Relaxed surfaces of Mn3Co2As5 (R-3m)

Miller indices refer to the conventional cell with roughly a = 3.7 Å, c = 40.2 Å. A slab's termination, or an adsorbate's site, needn't be the most stable one. Unless it was free, the lattice is the bulk crystal's, which may come from another functional.

A (01-18) slab (20 As, 8 Co and 12 Mn atoms, net moment 43.3 μB), relaxed in RPBE with the first 18 atoms held:
40
Lattice="3.7231 0 0 0 16.0085 0 0 0 25.0861" pbc="T T F"
As 0 8.214 10.974
Mn 1.862 6.363 11.069
As 1.862 14.37 11.071
As 0 4.541 11.183
Mn 0 12.545 11.183
Mn 1.862 2.718 11.297
As 1.862 10.719 11.295
As 0 0.868 11.393
Co 1.862 8.62 12.507
Co 0 14.738 12.58
As 1.862 6.482 13.693
Mn 0 4.631 13.789
As 0 12.639 13.791
As 1.862 2.809 13.903
Mn 1.862 10.813 13.903
Mn 0 0.987 14.017
As 0 8.988 14.015
As 1.862 15.144 14.112
As 1.862 2.925 8.24
As 1.862 9.811 8.226
As 0 0.007 8.354
As 1.862 6.368 8.426
Mn 0 8.064 8.495
As 0 12.497 8.639
Mn 1.862 14.142 8.612
Mn 0 4.695 8.661
Co 0 2.162 9.365
Co 0 10.351 9.757
Co 1.862 0.425 9.892
Co 0 6.925 15.194
Co 1.862 13.007 15.329
Co 1.862 5.187 15.721
Mn 1.862 2.655 16.425
As 1.862 10.861 16.447
Mn 0 9.216 16.474
Mn 1.862 15.294 16.591
As 0 0.981 16.66
As 1.862 7.342 16.732
As 0 4.425 16.846
As 0 13.547 16.86

A (01-18) slab (20 As, 8 Co and 12 Mn atoms, net moment 43.5 μB), relaxed in RPBE with the first 21 atoms held:
40
Lattice="3.7231 0 0 0 16.0085 0 0 0 25.0861" pbc="T T F"
As 1.862 2.925 6.99
As 1.862 9.811 6.976
As 0 0.007 7.104
As 1.862 6.368 7.176
Mn 0 8.064 7.245
Mn 0 4.695 7.411
As 0 12.497 7.389
Mn 1.862 14.142 7.362
Co 0 2.162 8.115
Co 0 10.351 8.507
Co 1.862 0.425 8.642
As 0 8.214 9.724
Mn 1.862 6.363 9.819
As 1.862 14.37 9.821
As 0 4.541 9.933
Mn 0 12.545 9.933
Mn 1.862 2.718 10.047
As 1.862 10.719 10.045
As 0 0.868 10.143
Co 1.862 8.62 11.257
Co 0 14.738 11.33
As 1.862 2.746 12.533
As 1.862 6.419 12.471
As 0 12.654 12.606
As 0 9.004 12.713
Mn 1.862 10.814 12.714
As 1.862 15.104 12.809
Mn 0 0.971 12.901
Mn 0 4.527 12.932
Co 0 7.001 13.954
Co 1.862 13.053 14.111
Co 1.862 5.359 14.657
Mn 1.862 2.723 15.054
Mn 0 9.314 15.186
As 1.862 10.943 15.248
Mn 1.862 15.385 15.282
As 0 1.051 15.535
As 1.862 7.504 15.507
As 0 13.641 15.621
As 0 4.455 15.656

A (01-18) slab with H added as an adsorbate (40 As, 16 Co, 1 H and 24 Mn atoms, net moment 87.1 μB), relaxed in RPBE with the first 42 atoms held:
81
Lattice="7.4462 0 0 0 16.0085 0 0 0 25.0861" pbc="T T F"
As 1.862 2.925 6.99
As 5.585 2.925 6.99
As 1.862 9.811 6.976
As 5.585 9.811 6.976
As 0 0.007 7.104
As 3.723 0.007 7.104
As 1.862 6.368 7.176
As 5.585 6.368 7.176
Mn 0 8.064 7.245
Mn 3.723 8.064 7.245
Mn 0 4.695 7.411
Mn 3.723 4.695 7.411
As 0 12.497 7.389
As 3.723 12.497 7.389
Mn 1.862 14.142 7.362
Mn 5.585 14.142 7.362
Co 0 2.162 8.115
Co 3.723 2.162 8.115
Co 0 10.351 8.507
Co 3.723 10.351 8.507
Co 1.862 0.425 8.642
Co 5.585 0.425 8.642
As 0 8.214 9.724
As 3.723 8.214 9.724
Mn 1.862 6.363 9.819
Mn 5.585 6.363 9.819
As 1.862 14.37 9.821
As 5.585 14.37 9.821
As 0 4.541 9.933
As 3.723 4.541 9.933
Mn 0 12.545 9.933
Mn 3.723 12.545 9.933
Mn 1.862 2.718 10.047
Mn 5.585 2.718 10.047
As 1.862 10.719 10.045
As 5.585 10.719 10.045
As 0 0.868 10.143
As 3.723 0.868 10.143
Co 1.862 8.62 11.257
Co 5.585 8.62 11.257
Co 0 14.738 11.33
Co 3.723 14.738 11.33
As 1.87 2.737 12.531
As 5.577 2.737 12.531
As 1.86 6.415 12.47
As 5.586 6.415 12.47
As 0 12.611 12.552
As 3.723 12.671 12.628
As 0 9.007 12.715
As 3.723 8.979 12.713
Mn 1.882 10.803 12.716
Mn 5.564 10.803 12.716
As 1.873 15.098 12.813
As 5.573 15.098 12.813
Mn 0 0.963 12.923
Mn 3.723 4.52 12.928
Mn 3.723 0.956 12.989
Mn 0 4.5 12.975
Co 0 7.003 13.953
Co 3.723 6.987 13.971
Co 1.85 13.041 14.124
Co 5.596 13.041 14.124
Co 1.851 5.36 14.652
Co 5.596 5.36 14.652
Mn 1.824 2.734 15.041
Mn 5.623 2.734 15.041
Mn 0 9.308 15.191
Mn 3.723 9.319 15.184
As 1.859 10.942 15.253
As 5.587 10.942 15.253
Mn 1.988 15.427 15.276
Mn 5.458 15.427 15.276
As 0 1.017 15.522
As 1.86 7.504 15.506
As 5.586 7.504 15.506
As 3.723 4.469 15.634
As 3.723 13.594 15.622
As 0 13.722 15.551
As 3.723 1.159 15.68
As 0 4.455 15.697
H 0 13.029 16.927

A (01-18) slab with S added as an adsorbate (40 As, 16 Co, 24 Mn and 1 S atoms, net moment 86.6 μB), relaxed in RPBE with the first 42 atoms held:
81
Lattice="7.4462 0 0 0 16.0085 0 0 0 25.0861" pbc="T T F"
As 1.862 2.925 6.99
As 5.585 2.925 6.99
As 1.862 9.811 6.976
As 5.585 9.811 6.976
As 0 0.007 7.104
As 3.723 0.007 7.104
As 1.862 6.368 7.176
As 5.585 6.368 7.176
Mn 0 8.064 7.245
Mn 3.723 8.064 7.245
Mn 0 4.695 7.411
Mn 3.723 4.695 7.411
As 0 12.497 7.389
As 3.723 12.497 7.389
Mn 1.862 14.142 7.362
Mn 5.585 14.142 7.362
Co 0 2.162 8.115
Co 3.723 2.162 8.115
Co 0 10.351 8.507
Co 3.723 10.351 8.507
Co 1.862 0.425 8.642
Co 5.585 0.425 8.642
As 0 8.214 9.724
As 3.723 8.214 9.724
Mn 1.862 6.363 9.819
Mn 5.585 6.363 9.819
As 1.862 14.37 9.821
As 5.585 14.37 9.821
As 0 4.541 9.933
As 3.723 4.541 9.933
Mn 0 12.545 9.933
Mn 3.723 12.545 9.933
Mn 1.862 2.718 10.047
Mn 5.585 2.718 10.047
As 1.862 10.719 10.045
As 5.585 10.719 10.045
As 0 0.868 10.143
As 3.723 0.868 10.143
Co 1.862 8.62 11.257
Co 5.585 8.62 11.257
Co 0 14.738 11.33
Co 3.723 14.738 11.33
As 1.864 6.393 12.343
As 5.599 6.436 12.424
As 5.566 2.578 12.508
As 1.887 2.875 12.623
As 3.735 12.643 12.597
As 7.432 12.629 12.577
Mn 3.901 4.506 12.722
Mn 1.862 10.789 12.715
Mn 5.583 10.797 12.688
Mn 7.276 4.452 12.804
As 0.003 9 12.774
As 3.721 9.012 12.764
As 1.869 15.124 12.782
As 5.574 15.069 12.82
Mn 0.073 0.963 12.908
Mn 3.654 0.951 12.921
Co 3.76 6.935 13.882
Co 7.424 6.907 13.896
Co 1.843 13.064 14.03
Co 5.601 12.969 14.123
Co 1.902 5.018 14.311
Co 5.554 5.255 14.627
Mn 5.721 2.627 15.007
Mn 1.692 2.573 15.145
As 1.877 7.154 15.227
As 5.598 10.787 15.209
As 1.842 11.038 15.229
Mn 0.144 9.21 15.319
Mn 3.578 9.238 15.312
Mn 1.971 15.336 15.272
Mn 5.457 15.328 15.268
As 3.734 1.104 15.541
As 5.578 7.407 15.469
As 7.414 0.841 15.595
As 3.728 4.285 15.618
As 0.007 4.404 15.61
As 3.719 13.525 15.6
As -0.001 13.648 15.6
S 1.865 8.415 17.074

A (01-18) slab with S added as an adsorbate (40 As, 16 Co, 24 Mn and 1 S atoms, net moment 86.1 μB), relaxed in RPBE with the first 42 atoms held:
81
Lattice="7.4462 0 0 0 16.0085 0 0 0 25.0861" pbc="T T F"
As 1.862 2.925 6.99
As 5.585 2.925 6.99
As 1.862 9.811 6.976
As 5.585 9.811 6.976
As 0 0.007 7.104
As 3.723 0.007 7.104
As 1.862 6.368 7.176
As 5.585 6.368 7.176
Mn 0 8.064 7.245
Mn 3.723 8.064 7.245
Mn 0 4.695 7.411
Mn 3.723 4.695 7.411
As 0 12.497 7.389
As 3.723 12.497 7.389
Mn 1.862 14.142 7.362
Mn 5.585 14.142 7.362
Co 0 2.162 8.115
Co 3.723 2.162 8.115
Co 0 10.351 8.507
Co 3.723 10.351 8.507
Co 1.862 0.425 8.642
Co 5.585 0.425 8.642
As 0 8.214 9.724
As 3.723 8.214 9.724
Mn 1.862 6.363 9.819
Mn 5.585 6.363 9.819
As 1.862 14.37 9.821
As 5.585 14.37 9.821
As 0 4.541 9.933
As 3.723 4.541 9.933
Mn 0 12.545 9.933
Mn 3.723 12.545 9.933
Mn 1.862 2.718 10.047
Mn 5.585 2.718 10.047
As 1.862 10.719 10.045
As 5.585 10.719 10.045
As 0 0.868 10.143
As 3.723 0.868 10.143
Co 1.862 8.62 11.257
Co 5.585 8.62 11.257
Co 0 14.738 11.33
Co 3.723 14.738 11.33
As 1.856 6.395 12.439
As 5.59 6.395 12.439
As 1.858 2.739 12.529
As 5.588 2.739 12.529
As 0 12.654 12.612
As 3.723 12.657 12.6
As 0 9.018 12.73
As 3.723 9.002 12.726
Mn 1.863 10.811 12.711
Mn 5.583 10.811 12.711
As 1.859 15.105 12.809
As 5.587 15.105 12.809
Mn 0 0.973 12.913
Mn 3.723 0.97 12.904
Mn 0 4.513 12.943
Mn 3.723 4.48 12.976
Co 3.723 6.957 13.845
Co 0 6.987 13.884
Co 1.873 13.05 14.112
Co 5.574 13.05 14.112
Co 1.866 5.379 14.652
Co 5.581 5.379 14.652
Mn 1.883 2.738 15.048
Mn 5.563 2.738 15.048
Mn 3.723 9.251 15.228
Mn 0 9.353 15.22
As 1.899 10.94 15.237
As 5.547 10.94 15.237
Mn 1.837 15.392 15.279
Mn 5.609 15.392 15.279
As 3.723 1.035 15.538
As 0 1.086 15.545
As 1.782 7.505 15.528
As 5.665 7.505 15.528
As 0 13.633 15.61
As 3.723 13.653 15.621
As 0 4.459 15.652
As 3.723 4.468 15.669
S 0 8.116 17.196

A (01-18) slab (40 As, 16 Co and 24 Mn atoms, net moment 86.9 μB), relaxed in RPBE with the first 42 atoms held:
80
Lattice="7.4462 0 0 0 16.0085 0 0 0 25.0861" pbc="T T F"
As 1.862 2.925 6.99
As 5.585 2.925 6.99
As 1.862 9.811 6.976
As 5.585 9.811 6.976
As 0 0.007 7.104
As 3.723 0.007 7.104
As 1.862 6.368 7.176
As 5.585 6.368 7.176
Mn 0 8.064 7.245
Mn 3.723 8.064 7.245
Mn 0 4.695 7.411
Mn 3.723 4.695 7.411
As 0 12.497 7.389
As 3.723 12.497 7.389
Mn 1.862 14.142 7.362
Mn 5.585 14.142 7.362
Co 0 2.162 8.115
Co 3.723 2.162 8.115
Co 0 10.351 8.507
Co 3.723 10.351 8.507
Co 1.862 0.425 8.642
Co 5.585 0.425 8.642
As 0 8.214 9.724
As 3.723 8.214 9.724
Mn 1.862 6.363 9.819
Mn 5.585 6.363 9.819
As 1.862 14.37 9.821
As 5.585 14.37 9.821
As 0 4.541 9.933
As 3.723 4.541 9.933
Mn 0 12.545 9.933
Mn 3.723 12.545 9.933
Mn 1.862 2.718 10.047
Mn 5.585 2.718 10.047
As 1.862 10.719 10.045
As 5.585 10.719 10.045
As 0 0.868 10.143
As 3.723 0.868 10.143
Co 1.862 8.62 11.257
Co 5.585 8.62 11.257
Co 0 14.738 11.33
Co 3.723 14.738 11.33
As 1.867 2.756 12.534
As 5.579 2.756 12.534
As 1.858 6.422 12.474
As 5.588 6.423 12.476
As 0 12.649 12.598
As 3.723 12.659 12.609
As 0 9.002 12.715
As 3.723 8.999 12.713
Mn 1.865 10.813 12.719
Mn 5.581 10.812 12.719
As 1.862 15.108 12.807
As 5.584 15.108 12.808
Mn 0 0.983 12.892
Mn 3.723 0.972 12.899
Mn 3.723 4.541 12.941
Mn 0.001 4.524 12.965
Co 3.724 7.003 13.969
Co 7.445 7.003 13.965
Co 1.855 13.059 14.11
Co 5.592 13.059 14.109
Co 1.865 5.364 14.666
Co 5.581 5.363 14.661
Mn 1.841 2.732 15.05
Mn 5.605 2.735 15.052
Mn 0.001 9.318 15.188
Mn 3.723 9.327 15.186
As 1.856 10.952 15.253
As 5.59 10.952 15.253
Mn 1.886 15.394 15.278
Mn 5.561 15.395 15.279
As 0.001 1.041 15.526
As 3.723 1.083 15.528
As 1.862 7.512 15.509
As 5.584 7.513 15.509
As 3.724 13.632 15.61
As 7.445 13.665 15.615
As 0.001 4.466 15.68
As 3.722 4.457 15.676

A (01-18) slab (20 As, 8 Co and 12 Mn atoms, net moment 46.3 μB), relaxed in r2SCAN with the first 18 atoms held:
40
Lattice="3.6997 0 0 0 15.952 0 0 0 25.0214" pbc="T T F"
As 0 8.227 10.965
Mn 1.85 6.375 11.055
As 1.85 14.348 11.052
As 0 4.544 11.158
Mn 0 12.52 11.158
Mn 1.85 2.713 11.261
As 1.85 10.692 11.263
As 0 0.86 11.351
Co 1.85 8.607 12.47
Co 0 14.717 12.551
As 1.85 6.511 13.67
Mn 0 4.659 13.76
As 0 12.632 13.758
As 1.85 2.828 13.864
Mn 1.85 10.804 13.864
Mn 0 0.997 13.967
As 0 8.976 13.969
As 1.85 15.096 14.057
As 1.85 9.788 8.244
As 1.85 2.822 8.286
As 0 15.9 8.298
As 1.85 6.329 8.423
Mn 0 8.041 8.471
Mn 0 4.625 8.631
As 0 12.426 8.623
Mn 1.85 14.065 8.578
Co 0 2.033 9.28
Co 0 10.308 9.74
Co 1.85 0.403 9.831
Co 0 6.969 15.19
Co 1.85 13.016 15.281
Co 1.85 5.339 15.741
Mn 1.85 2.747 16.39
Mn 0 9.258 16.444
As 1.85 10.897 16.399
As 0 1.042 16.599
Mn 1.85 15.282 16.55
As 0 4.55 16.735
As 1.85 7.424 16.723
As 0 13.536 16.778

A (01-18) slab (20 As, 8 Co and 12 Mn atoms, net moment 50.8 μB), relaxed in r2SCAN with the first 18 atoms held:
40
Lattice="3.6997 0 0 0 15.952 0 0 0 25.1841" pbc="T T F"
As 1.85 12.167 11.046
As 0 2.335 11.134
Mn 0 10.314 11.136
Mn 1.85 0.507 11.239
As 1.85 8.483 11.239
Mn 0 6.652 11.343
As 0 14.631 11.345
As 1.85 4.8 11.432
Co 1.85 2.704 12.633
Co 0 12.546 12.551
As 1.85 0.619 13.839
Mn 1.85 8.598 13.842
As 0 10.451 13.752
As 0 6.767 13.945
Mn 0 14.743 13.945
Mn 1.85 4.936 14.048
As 0 3.084 14.138
As 1.85 12.915 14.05
As 1.85 0.6 8.17
As 0 13.834 8.258
As 1.85 4.059 8.37
Mn 0 2.358 8.516
As 0 10.197 8.527
Mn 1.85 11.971 8.533
Mn 1.85 8.339 8.736
As 0 6.616 8.813
Co 0 0.066 9.452
Co 1.85 14.257 9.811
Co 0 4.459 9.911
Co 1.85 10.791 15.273
Co 0 0.993 15.373
Co 1.85 15.184 15.732
Mn 0 6.911 16.448
As 1.85 8.634 16.371
Mn 0 3.279 16.651
As 1.85 5.053 16.657
Mn 1.85 12.893 16.668
As 0 11.191 16.814
As 1.85 1.416 16.926
As 0 14.651 17.014

A (01-15) slab (20 As, 8 Co and 12 Mn atoms, net moment 48.1 μB), relaxed in r2SCAN with the first 15 atoms held:
40
Lattice="3.6997 0 0 1.8498 14.4908 0 0 0 26.0272" pbc="T T F"
As 1.85 4.294 10.996
Mn 3.7 2.514 11.439
Co 3.7 8.53 11.527
As 1.85 0.711 11.874
As 1.85 12.725 12.04
Mn 3.7 10.949 12.485
As 1.85 9.173 12.93
As 3.7 6.696 13.097
Co 3.7 13.367 13.444
Mn 1.85 4.892 13.531
As 3.7 3.113 13.975
Mn 1.85 1.333 14.418
Co 1.85 7.349 14.505
As 1.85 14.021 14.852
As 3.7 11.544 15.019
As 3.699 9.084 7.218
Mn 1.85 7.299 7.647
As 3.7 5.586 7.922
As 3.7 2.106 8.495
Mn 1.85 3.943 8.468
Co 1.85 9.612 8.6
As 3.7 13.81 9.001
Co 1.85 1.529 9.635
Mn 1.85 12.102 9.565
As 3.699 10.365 9.871
As 1.85 7.871 10.183
Co 0 0.002 10.464
Mn 3.7 6.049 10.483
Mn 1.85 9.793 15.468
As 3.7 8.023 15.824
As 1.85 5.509 16.183
Mn 3.7 3.714 16.479
Co 1.85 12.239 16.465
As 1.85 1.983 16.935
Mn 3.7 0.262 17.253
Co 3.7 6.35 17.423
As 3.7 13.058 17.803
As 1.85 10.333 17.909
Mn 3.7 8.735 18.292
As 1.85 6.949 18.767

A (01-12) slab (20 As, 8 Co and 12 Mn atoms, net moment 49.6 μB), relaxed in r2SCAN with the first 14 atoms held:
40
Lattice="3.6997 0 0 0 13.6393 0 0 0 27.0508" pbc="T T F"
Co 0 10.066 11.536
As 1.85 5.816 11.943
Mn 0 12.636 11.943
Co 0 1.566 12.351
Mn 0 4.176 12.765
As 1.85 11 12.765
As 0 8.619 13.469
As 1.85 2.512 13.582
As 0 0.131 14.286
Mn 1.85 6.954 14.286
Co 1.85 9.564 14.7
As 0 5.314 15.108
Mn 1.85 12.134 15.108
Co 1.85 1.064 15.515
As 0 9.597 7.258
As 0 1.135 8.029
Mn 1.85 7.932 8.071
Co 1.85 10.445 8.465
As 0 6.311 8.779
Mn 1.85 13.126 8.797
Co 1.85 1.937 9.255
As 0 11.511 9.524
Mn 1.85 4.705 9.603
As 0 3.015 10.331
As 1.85 9.118 10.379
Mn 0 7.427 11.101
As 1.85 0.627 11.164
Mn 1.85 3.703 15.949
As 0 10.503 15.887
As 0 2.012 16.671
As 1.85 8.115 16.72
Mn 0 6.426 17.447
As 1.85 13.258 17.527
Co 0 9.193 17.795
As 1.85 4.82 18.272
Mn 0 11.644 18.254
Co 0 0.686 18.586
Mn 0 3.199 18.98
As 1.85 9.996 19.022
As 1.85 1.534 19.793

A (0 1 -1 11) slab (25 As, 10 Co and 15 Mn atoms, net moment 60.9 μB), relaxed in r2SCAN with the first 20 atoms held:
50
Lattice="3.6997 0 0 1.8498 17.8741 0 0 0 26.2177" pbc="T T F"
As 1.85 12.867 10.956
Mn 3.7 14.689 11.129
As 1.85 16.512 11.301
Co 1.85 10.623 11.833
As 1.85 1.029 11.969
Mn 3.7 2.874 12.161
As 1.85 4.699 12.336
Mn 3.7 6.525 12.511
As 1.85 8.37 12.703
Co 3.7 16.65 12.839
As 3.7 10.761 13.371
Mn 1.85 12.583 13.544
As 3.7 14.406 13.716
Co 3.7 8.517 14.248
As 1.85 16.797 14.384
Mn 1.85 0.768 14.576
As 3.7 2.594 14.751
Mn 1.85 4.419 14.926
As 3.7 6.264 15.118
Co 1.85 14.544 15.254
As 1.85 5.215 7.219
Mn 3.7 6.921 7.478
As 1.85 8.786 7.5
Mn 3.7 10.532 7.817
As 1.85 12.347 7.835
Co 1.85 3.041 8.17
As 3.7 15.007 8.632
As 1.85 0.695 8.762
Mn 1.85 16.702 8.784
Co 3.7 12.723 9.362
As 3.7 3.112 9.562
Mn 1.85 4.997 9.764
As 3.7 6.808 10.016
Mn 1.85 8.643 10.058
As 3.7 10.507 10.337
Co 3.7 0.879 10.431
As 1.85 8.7 15.733
Mn 3.7 10.476 15.961
As 1.85 12.325 16.141
Co 1.85 6.541 16.669
As 3.7 14.699 16.934
Mn 1.85 16.514 16.925
Co 3.7 4.831 16.999
As 1.85 0.386 17.162
Mn 3.7 2.134 17.241
Co 3.7 12.4 17.547
As 1.85 3.869 17.796
As 3.7 6.763 18.238
Mn 1.85 8.642 18.247
As 3.7 10.265 18.532
